Relaxed structures from a DFT study of Ge(NMe2)4 adsorbed on bare Cu(111)

They can include metastable forms and reference structures, such as a clean host or a free molecule. Learned potentials proposed many of the starting structures, and made any amorphous part.

A slab (C8Cu64GeH24N4), relaxed in r2SCAN+rVV10 with the first 32 atoms held:
101
Lattice="10.07 0 0 -5.035 8.7209 0 0 0 27" pbc="T T F"
Cu 0 1.454 5
Cu 2.518 1.454 5
Cu 5.035 1.454 5
Cu 7.553 1.454 5
Cu -1.259 3.634 5
Cu 1.259 3.634 5
Cu 3.776 3.634 5
Cu 6.294 3.634 5
Cu -2.518 5.814 5
Cu 0 5.814 5
Cu 2.518 5.814 5
Cu 5.035 5.814 5
Cu -3.776 7.994 5
Cu -1.259 7.994 5
Cu 1.259 7.994 5
Cu 3.776 7.994 5
Cu 1.259 0.727 7.056
Cu 3.776 0.727 7.056
Cu 6.294 0.727 7.056
Cu 8.811 0.727 7.056
Cu 0 2.907 7.056
Cu 2.518 2.907 7.056
Cu 5.035 2.907 7.056
Cu 7.553 2.907 7.056
Cu -1.259 5.087 7.056
Cu 1.259 5.087 7.056
Cu 3.776 5.087 7.056
Cu 6.294 5.087 7.056
Cu -2.518 7.267 7.056
Cu 0 7.267 7.056
Cu 2.518 7.267 7.056
Cu 5.035 7.267 7.056
Cu 2.482 0.022 9.08
Cu 4.996 0.021 9.082
Cu 7.512 0.045 9.125
Cu 10.033 0.044 9.127
Cu 1.193 2.19 9.127
Cu 3.737 2.206 9.072
Cu 6.28 2.193 9.122
Cu -0.04 4.38 9.083
Cu 2.48 4.383 9.08
Cu 4.996 4.38 9.076
Cu 7.516 4.38 9.081
Cu -1.296 6.561 9.087
Cu 1.221 6.562 9.086
Cu 3.738 6.57 9.082
Cu 6.257 6.562 9.079
Cu 8.777 2.177 9.189
Cu 2.489 1.48 11.089
Cu 4.964 1.48 11.084
Cu -1.311 3.695 11.099
Cu 1.219 3.683 11.086
Cu 3.726 3.666 11.108
Cu 6.235 3.685 11.088
Cu -2.565 5.849 11.123
Cu 2.467 5.844 11.112
Cu 4.989 5.842 11.094
Cu -0.051 5.851 11.124
Cu -3.81 8.007 11.093
Cu -1.308 8.016 11.114
Cu 1.2 8.011 11.101
Cu 3.724 8.021 11.1
Cu 7.485 1.486 11.336
Cu -0.037 1.473 11.373
H 4.589 7.401 13.336
H 5.797 3.182 13.39
H 1.372 3.322 13.377
H 5.206 0.951 13.507
H 2.251 1.173 13.583
N 0.193 1.594 13.646
N 7.174 1.641 13.745
H -0.333 3.66 13.692
H 7.417 3.752 13.781
H 3.094 6.572 13.753
H 1.346 8.394 13.817
H -3.792 8.47 13.838
C 0.5 3.007 13.965
C 6.672 2.994 14.028
C 6.099 0.692 14.089
C 1.357 0.8 14.098
C 3.999 7.036 14.181
Ge 8.733 1.139 14.682
H 4.579 6.241 14.671
H 0.74 3.14 15.028
H 6.351 3.104 15.073
N 3.689 8.094 15.114
H 5.837 0.731 15.157
H 1.518 0.894 15.181
H -1.863 3.885 15.789
H 1.914 7.149 15.791
C 2.824 7.628 16.183
N 8.835 1.94 16.339
C -1.417 3.351 16.621
H -0.457 3.841 16.847
H 3.351 6.883 16.793
H 2.524 8.451 16.832
H 9.886 0.284 17.107
C -0.398 1.323 17.354
H 0.56 1.854 17.465
H 8.006 3.489 17.498
H 9.17 1.349 18.331

A slab (C8Cu64GeH24N4), relaxed in r2SCAN+rVV10 with the first 32 atoms held:
101
Lattice="10.07 0 0 -5.035 8.7209 0 0 0 27" pbc="T T F"
Cu 0 1.454 5
Cu 2.518 1.454 5
Cu 5.035 1.454 5
Cu 7.553 1.454 5
Cu -1.259 3.634 5
Cu 1.259 3.634 5
Cu 3.776 3.634 5
Cu 6.294 3.634 5
Cu -2.518 5.814 5
Cu 0 5.814 5
Cu 2.518 5.814 5
Cu 5.035 5.814 5
Cu -3.776 7.994 5
Cu -1.259 7.994 5
Cu 1.259 7.994 5
Cu 3.776 7.994 5
Cu 1.259 0.727 7.056
Cu 3.776 0.727 7.056
Cu 6.294 0.727 7.056
Cu 8.811 0.727 7.056
Cu 0 2.907 7.056
Cu 2.518 2.907 7.056
Cu 5.035 2.907 7.056
Cu 7.553 2.907 7.056
Cu -1.259 5.087 7.056
Cu 1.259 5.087 7.056
Cu 3.776 5.087 7.056
Cu 6.294 5.087 7.056
Cu -2.518 7.267 7.056
Cu 0 7.267 7.056
Cu 2.518 7.267 7.056
Cu 5.035 7.267 7.056
Cu 2.493 0.032 9.15
Cu 4.984 0.013 9.115
Cu 7.512 0.025 9.087
Cu 10.034 0.022 9.086
Cu 1.236 2.19 9.12
Cu 3.723 2.196 9.118
Cu 6.255 2.2 9.086
Cu 8.775 2.202 9.085
Cu -0.042 4.38 9.081
Cu 2.478 4.383 9.085
Cu 5 4.379 9.084
Cu 7.517 4.383 9.085
Cu -1.299 6.583 9.116
Cu 1.221 6.562 9.085
Cu 3.738 6.565 9.09
Cu 6.257 6.567 9.085
Cu -0.063 1.479 11.11
Cu 5.001 1.485 11.099
Cu 7.505 1.484 11.123
Cu -1.312 3.659 11.114
Cu 1.202 3.676 11.099
Cu 3.731 3.679 11.097
Cu 6.25 3.661 11.118
Cu -2.574 5.832 11.102
Cu -0.043 5.833 11.101
Cu 2.469 5.846 11.119
Cu 4.983 5.838 11.104
Cu -3.837 8.02 11.105
Cu 1.221 8.018 11.107
Cu 3.72 8.024 11.114
Cu 2.468 1.484 11.276
Cu -1.311 8.021 11.265
H 3.419 3.682 13.341
H -4.004 7.296 13.307
H 1.089 3.309 13.48
H -0.665 5.861 13.509
H 0.933 7.588 13.452
H 4.582 2.425 13.77
H 4.67 8.248 13.829
H 5.554 0.526 13.886
N 2.548 1.86 13.911
H 0.44 1.757 14.013
C 3.616 2.853 14.039
N -1.084 7.861 13.962
H -2.318 6.141 14.061
C 0.332 8.203 14.137
C 1.244 2.476 14.181
C -1.28 6.432 14.219
C 5.459 7.561 14.182
H 4.965 6.639 14.521
Ge 2.806 0.283 14.89
H 3.694 3.291 15.043
H 1.153 2.883 15.2
H -0.983 6.128 15.233
H 0.696 8.016 15.158
N -3.789 8.12 15.228
H -0.289 0.548 16.164
C -4.563 8.505 16.391
N 3.586 0.72 16.493
H 2.679 2.613 16.657
H -0.699 7.495 16.758
H 4.981 7.629 16.791
H 1.122 0.17 17.176
C 3.198 1.879 17.269
C -0.973 8.37 17.345
H 4.081 2.368 17.703
H -0.083 8.691 17.901
H 2.53 1.615 18.104
H -1.728 8.053 18.083

A slab (C8Cu64GeH24N4), relaxed in r2SCAN+rVV10 with the first 32 atoms held:
101
Lattice="10.07 0 0 -5.035 8.7209 0 0 0 27" pbc="T T F"
Cu 0 1.454 5
Cu 2.518 1.454 5
Cu 5.035 1.454 5
Cu 7.553 1.454 5
Cu -1.259 3.634 5
Cu 1.259 3.634 5
Cu 3.776 3.634 5
Cu 6.294 3.634 5
Cu -2.518 5.814 5
Cu 0 5.814 5
Cu 2.518 5.814 5
Cu 5.035 5.814 5
Cu -3.776 7.994 5
Cu -1.259 7.994 5
Cu 1.259 7.994 5
Cu 3.776 7.994 5
Cu 1.259 0.727 7.056
Cu 3.776 0.727 7.056
Cu 6.294 0.727 7.056
Cu 8.811 0.727 7.056
Cu 0 2.907 7.056
Cu 2.518 2.907 7.056
Cu 5.035 2.907 7.056
Cu 7.553 2.907 7.056
Cu -1.259 5.087 7.056
Cu 1.259 5.087 7.056
Cu 3.776 5.087 7.056
Cu 6.294 5.087 7.056
Cu -2.518 7.267 7.056
Cu 0 7.267 7.056
Cu 2.518 7.267 7.056
Cu 5.035 7.267 7.056
Cu 2.481 0.024 9.079
Cu 4.996 0.02 9.076
Cu 7.516 0.021 9.081
Cu 10.03 0.02 9.082
Cu 1.222 2.202 9.086
Cu 3.738 2.21 9.082
Cu 6.257 2.203 9.08
Cu 8.773 2.201 9.087
Cu -0.038 4.382 9.082
Cu 2.477 4.406 9.126
Cu 4.998 4.405 9.127
Cu 7.517 4.383 9.081
Cu -1.298 6.567 9.072
Cu 1.246 6.554 9.122
Cu 6.228 6.551 9.127
Cu 3.741 6.537 9.188
Cu -0.051 1.492 11.123
Cu 2.469 1.485 11.113
Cu 4.989 1.482 11.096
Cu 7.505 1.49 11.123
Cu 6.26 3.648 11.094
Cu -1.308 3.656 11.114
Cu 1.2 3.651 11.101
Cu 3.725 3.661 11.102
Cu -2.546 5.841 11.089
Cu -0.071 5.841 11.083
Cu -3.815 8.045 11.083
Cu -1.308 8.028 11.108
Cu 1.201 8.046 11.089
Cu 3.722 8.056 11.098
Cu 2.451 5.846 11.336
Cu 4.998 5.837 11.373
H 4.627 3.059 13.349
H 0.719 7.484 13.392
H -3.693 7.731 13.362
H 0.185 5.239 13.508
H -2.779 5.596 13.577
N 5.226 5.984 13.642
N 2.136 5.979 13.745
H 4.666 8.042 13.676
H 3.146 2.212 13.785
H 1.392 3.991 13.818
H 6.306 4.158 13.847
H 2.325 8.095 13.777
C 1.6 7.318 14.028
C 5.51 7.404 13.952
C 1.085 5.002 14.089
C 6.404 5.213 14.097
C 4.048 2.691 14.201
H 4.644 1.908 14.691
Ge 3.705 5.513 14.684
H -4.321 7.547 15.014
N 3.733 3.751 15.131
H 1.28 7.422 15.074
H 0.823 5.035 15.157
H 6.566 5.318 15.179
H 1.979 2.785 15.833
H 3.116 8.256 15.768
C 2.885 3.28 16.212
N 3.796 6.333 16.331
C 3.585 7.742 16.601
H 3.43 2.547 16.821
H 4.535 8.257 16.81
H 2.58 4.102 16.859
H 4.893 4.711 17.108
C 4.657 5.746 17.346
H 5.603 6.301 17.442
H 2.944 7.873 17.484
H 4.164 5.773 18.327

A slab (C8Cu64GeH24N4), relaxed in r2SCAN+rVV10 with the first 32 atoms held:
101
Lattice="10.07 0 0 -5.035 8.7209 0 0 0 27" pbc="T T F"
Cu 0 1.454 5
Cu 2.518 1.454 5
Cu 5.035 1.454 5
Cu 7.553 1.454 5
Cu -1.259 3.634 5
Cu 1.259 3.634 5
Cu 3.776 3.634 5
Cu 6.294 3.634 5
Cu -2.518 5.814 5
Cu 0 5.814 5
Cu 2.518 5.814 5
Cu 5.035 5.814 5
Cu -3.776 7.994 5
Cu -1.259 7.994 5
Cu 1.259 7.994 5
Cu 3.776 7.994 5
Cu 1.259 0.727 7.056
Cu 3.776 0.727 7.056
Cu 6.294 0.727 7.056
Cu 8.811 0.727 7.056
Cu 0 2.907 7.056
Cu 2.518 2.907 7.056
Cu 5.035 2.907 7.056
Cu 7.553 2.907 7.056
Cu -1.259 5.087 7.056
Cu 1.259 5.087 7.056
Cu 3.776 5.087 7.056
Cu 6.294 5.087 7.056
Cu -2.518 7.267 7.056
Cu 0 7.267 7.056
Cu 2.518 7.267 7.056
Cu 5.035 7.267 7.056
Cu 2.494 0.01 9.117
Cu 4.982 0.015 9.116
Cu 7.513 0.021 9.086
Cu 10.033 0.022 9.083
Cu 1.217 2.198 9.081
Cu 3.737 2.201 9.087
Cu 6.258 2.198 9.088
Cu 8.774 2.202 9.087
Cu -0.041 4.401 9.117
Cu 2.48 4.381 9.085
Cu 4.998 4.381 9.089
Cu 7.514 4.384 9.087
Cu -1.282 6.57 9.148
Cu 1.207 6.554 9.116
Cu 3.735 6.566 9.083
Cu 6.259 6.562 9.084
Cu -0.054 1.478 11.114
Cu 2.462 1.491 11.103
Cu 4.988 1.494 11.107
Cu 7.507 1.48 11.124
Cu 1.216 3.649 11.098
Cu -1.317 3.652 11.107
Cu 3.729 3.661 11.12
Cu 6.242 3.656 11.115
Cu -2.577 5.835 11.104
Cu 2.483 5.837 11.1
Cu 4.978 5.842 11.102
Cu -3.84 8.021 11.104
Cu 1.222 8.029 11.101
Cu 3.728 8.026 11.118
Cu -0.049 5.84 11.269
Cu -1.31 8.02 11.262
H -3.311 6.142 13.307
H 4.575 1.438 13.44
H 2.29 5.471 13.357
H 2.263 0.997 13.501
H 0.738 3.686 13.485
H 5.764 0.201 13.85
H 6.829 4.45 13.816
H 1.845 7.112 13.83
N 0.284 5.686 13.931
H -0.925 3.955 14.005
N -1.296 8.306 13.962
C 4.786 0.6 14.121
C 1.692 6.06 14.071
H -3.408 8.181 14.096
C 2.428 0.186 14.225
C 0.109 4.253 14.185
C 6.661 5.48 14.176
H 5.616 5.544 14.513
Ge -0.928 6.736 14.898
H 4.841 1.006 15.141
H 2.103 5.866 15.071
H 2.345 0.622 15.232
H 0.396 3.95 15.204
N -2.504 5.875 15.229
H 7.731 3.961 16.156
C -2.591 5.009 16.387
N -0.156 7.174 16.505
H 0.96 5.396 16.676
H 3.636 0.128 16.758
H 6.455 5.02 16.78
H -1.925 5.355 17.177
C 0.615 6.229 17.285
C -0.818 8.145 17.351
H 1.499 6.716 17.721
H 4.957 0 17.922
H 0.032 5.807 18.12
H -1.501 7.675 18.077

A slab (C8Cu64GeH24N4), relaxed in rev-vdW-DF2 with the first 32 atoms held:
101
Lattice="10.204 0 0 -5.102 8.8369 0 0 0 27.3591" pbc="T T F"
Cu 0 1.473 5.066
Cu 2.551 1.473 5.066
Cu 5.102 1.473 5.066
Cu 7.653 1.473 5.066
Cu -1.276 3.682 5.066
Cu 1.276 3.682 5.066
Cu 3.826 3.682 5.066
Cu 6.378 3.682 5.066
Cu -2.551 5.891 5.066
Cu 0 5.891 5.066
Cu 2.551 5.891 5.066
Cu 5.102 5.891 5.066
Cu -3.826 8.1 5.066
Cu -1.276 8.1 5.066
Cu 1.276 8.1 5.066
Cu 3.826 8.1 5.066
Cu 1.276 0.737 7.15
Cu 3.826 0.737 7.15
Cu 6.378 0.737 7.15
Cu 8.928 0.737 7.15
Cu 0 2.946 7.15
Cu 2.551 2.946 7.15
Cu 5.102 2.946 7.15
Cu 7.653 2.946 7.15
Cu -1.276 5.155 7.15
Cu 1.276 5.155 7.15
Cu 3.826 5.155 7.15
Cu 6.378 5.155 7.15
Cu -2.551 7.364 7.15
Cu 0 7.364 7.15
Cu 2.552 7.364 7.15
Cu 5.102 7.364 7.15
Cu 2.518 0.021 9.202
Cu 5.066 0.019 9.203
Cu 7.616 0.039 9.235
Cu 10.169 0.044 9.247
Cu 1.213 2.217 9.248
Cu 3.789 2.233 9.195
Cu 6.362 2.222 9.232
Cu -0.038 4.437 9.202
Cu 2.518 4.439 9.2
Cu 5.066 4.436 9.196
Cu 7.619 4.438 9.201
Cu -1.311 6.647 9.208
Cu 1.241 6.648 9.207
Cu 6.343 6.649 9.2
Cu 3.791 6.655 9.201
Cu 8.901 2.207 9.295
Cu 2.523 1.497 11.242
Cu 5.042 1.497 11.24
Cu -1.326 3.735 11.248
Cu 1.241 3.726 11.232
Cu 6.326 3.723 11.239
Cu 5.062 5.914 11.242
Cu -3.858 8.115 11.245
Cu 3.779 8.126 11.246
Cu 3.783 3.711 11.262
Cu -2.594 5.922 11.274
Cu -0.046 5.925 11.273
Cu 2.507 5.919 11.263
Cu -1.319 8.122 11.267
Cu 1.225 8.118 11.255
Cu 7.596 1.499 11.424
Cu -0.042 1.494 11.545
H 4.673 7.586 13.543
H 5.957 3.229 13.598
H 1.285 3.431 13.589
H 5.323 0.965 13.759
H 2.242 1.288 13.754
N 0.168 1.657 13.903
H -0.443 3.708 13.897
H 3.188 6.705 13.959
N 7.271 1.672 14.116
H 7.555 3.785 14.129
H -3.823 8.677 14.124
C 0.42 3.091 14.188
H 1.388 8.53 14.17
C 1.377 0.913 14.331
C 6.774 3.037 14.321
C 6.185 0.722 14.407
C 4.099 7.176 14.389
H 4.706 6.366 14.842
Ge 8.863 1.155 14.993
H 6.352 3.186 15.336
H 0.656 3.265 15.256
H 1.596 1.059 15.407
N 3.79 8.196 15.368
H 5.844 0.774 15.463
H 2.038 7.207 16.078
H -2.092 3.765 16.315
C 2.965 7.687 16.453
N 9.028 1.89 16.694
H 3.523 6.921 17.025
C -1.459 3.268 17.055
H 2.682 8.493 17.142
H -0.531 3.868 17.16
H 0.037 0.27 17.302
C -0.219 1.291 17.614
H 0.719 1.881 17.679
H 8.221 3.309 18.03
H -0.645 1.244 18.635

A slab (C8Cu64GeH24N4), relaxed in vdW-DF2 with the first 32 atoms held:
101
Lattice="10.6168 0 0 -5.3084 9.1944 0 0 0 28.4661" pbc="T T F"
Cu 0 1.533 5.271
Cu 2.655 1.533 5.271
Cu 5.308 1.533 5.271
Cu 7.963 1.533 5.271
Cu -1.327 3.831 5.271
Cu 1.327 3.831 5.271
Cu 3.981 3.831 5.271
Cu 6.636 3.831 5.271
Cu -2.655 6.13 5.271
Cu 0 6.13 5.271
Cu 2.655 6.13 5.271
Cu 5.308 6.13 5.271
Cu -3.981 8.428 5.271
Cu -1.327 8.428 5.271
Cu 1.327 8.428 5.271
Cu 3.981 8.428 5.271
Cu 1.327 0.766 7.439
Cu 3.981 0.766 7.439
Cu 6.636 0.766 7.439
Cu 9.289 0.766 7.439
Cu 0 3.065 7.439
Cu 2.655 3.065 7.439
Cu 5.308 3.065 7.439
Cu 7.963 3.065 7.439
Cu -1.327 5.363 7.439
Cu 1.327 5.363 7.439
Cu 3.981 5.363 7.439
Cu 6.636 5.363 7.439
Cu -2.655 7.662 7.439
Cu 0 7.662 7.439
Cu 2.655 7.662 7.439
Cu 5.308 7.662 7.439
Cu 2.633 0.016 9.585
Cu 5.283 0.015 9.586
Cu 7.936 0.021 9.589
Cu 10.596 0.024 9.593
Cu 1.297 2.31 9.599
Cu 3.957 2.315 9.585
Cu 6.615 2.312 9.593
Cu 9.268 2.309 9.602
Cu -0.022 4.614 9.582
Cu 2.633 4.612 9.582
Cu 5.284 4.611 9.581
Cu 7.937 4.614 9.582
Cu -1.351 6.913 9.586
Cu 1.304 6.912 9.586
Cu 3.958 6.911 9.581
Cu 6.612 6.912 9.583
Cu 2.635 1.547 11.74
Cu 5.28 1.548 11.739
Cu 3.958 3.848 11.742
Cu -1.352 3.859 11.72
Cu 1.311 3.855 11.724
Cu 6.606 3.854 11.729
Cu 2.631 6.147 11.738
Cu 5.286 6.145 11.733
Cu -2.678 6.151 11.743
Cu -0.024 6.151 11.742
Cu -4 8.443 11.732
Cu -1.351 8.445 11.748
Cu 1.3 8.444 11.738
Cu 3.958 8.445 11.712
Cu 7.94 1.55 11.769
Cu -0.028 1.553 11.794
H 6.699 3.626 14.31
H 4.556 8.498 14.353
H 1.202 3.604 14.464
H 5.75 1.343 14.633
H 2.067 1.351 14.631
H 3.068 7.63 14.771
H -0.477 3.957 14.857
N 0.117 1.938 15.18
C 0.398 3.392 15.179
C 7.254 3.441 15.241
H 8.133 4.085 15.232
C 4.054 7.95 15.151
N 7.627 2.018 15.319
H 6.711 0.107 15.45
H 4.637 7.04 15.353
H 1.161 0.114 15.519
C 1.363 1.182 15.456
C 6.435 1.161 15.472
H 6.604 3.759 16.072
Ge 9.196 1.441 16.216
H 0.724 3.772 16.162
H 5.879 1.361 16.404
H 1.861 1.498 16.387
N 3.957 8.774 16.362
H 2.234 7.772 17.169
C 3.249 8.093 17.457
H 3.806 7.194 17.751
N 9.25 2.047 18.013
H 7.495 3.222 17.987
H -1.641 4.185 18.185
H 3.171 8.751 18.321
H 0.433 1.009 18.409
C 8.487 3.229 18.436
H 0.6 2.775 18.532
C -0.077 1.924 18.714
H 8.359 3.204 19.525
H -0.251 1.867 19.796

The free adsorbate (C8GeH24N4), relaxed in rev-vdW-DF2:
37
C8GeH24N4
Ge -0.001 0 0
C -0.901 0.328 2.678
N 0.221 -0.023 1.83
C 1.166 -0.924 2.463
H -1.553 1.053 2.174
H -1.521 -0.55 2.964
H -0.542 0.794 3.615
H 0.684 -1.847 2.851
H 1.945 -1.222 1.749
H 1.656 -0.429 3.323
C -1.493 -1.463 -1.977
N -0.982 -1.432 -0.619
C -0.729 -2.748 -0.067
H -2.494 -1.933 -2.003
H -1.583 -0.443 -2.375
H -0.843 -2.044 -2.666
H 0.045 -3.314 -0.63
H -0.399 -2.67 0.978
H -1.654 -3.354 -0.082
C -2.415 1.505 -0.425
N -0.975 1.452 -0.583
C -0.345 2.758 -0.604
H -2.826 0.491 -0.331
H -2.884 1.988 -1.304
H -2.727 2.087 0.469
H -0.764 3.372 -1.423
H -0.492 3.325 0.341
H 0.735 2.663 -0.778
C 2.738 0.88 -0.055
N 1.733 0.003 -0.625
C 1.98 -0.336 -2.013
H 2.884 1.807 -0.649
H 2.457 1.17 0.966
H 3.718 0.367 -0.011
H 1.222 -1.042 -2.378
H 1.974 0.55 -2.684
H 2.968 -0.821 -2.119

The free adsorbate (C8GeH24N4), relaxed in vdW-DF2:
37
C8GeH24N4
Ge 0 0 0
C -0.945 0.329 2.702
N 0.225 0.025 1.867
C 1.153 -0.914 2.517
H -1.577 1.074 2.22
H -1.562 -0.559 2.917
H -0.615 0.742 3.664
H 0.656 -1.839 2.85
H 1.958 -1.186 1.834
H 1.597 -0.445 3.405
C -1.51 -1.517 -1.98
N -1.027 -1.461 -0.591
C -0.715 -2.791 -0.05
H -2.478 -2.032 -2.018
H -1.641 -0.511 -2.378
H -0.822 -2.063 -2.647
H 0.094 -3.301 -0.6
H -0.422 -2.719 0.997
H -1.605 -3.43 -0.105
C -2.424 1.559 -0.443
N -0.967 1.482 -0.637
C -0.323 2.803 -0.587
H -2.853 0.559 -0.392
H -2.885 2.091 -1.285
H -2.702 2.099 0.476
H -0.764 3.457 -1.349
H -0.441 3.302 0.389
H 0.743 2.717 -0.8
C 2.78 0.873 -0.096
N 1.768 -0.047 -0.639
C 1.983 -0.342 -2.063
H 2.866 1.803 -0.682
H 2.537 1.141 0.932
H 3.766 0.391 -0.104
H 1.258 -1.075 -2.415
H 1.909 0.552 -2.703
H 2.984 -0.768 -2.204
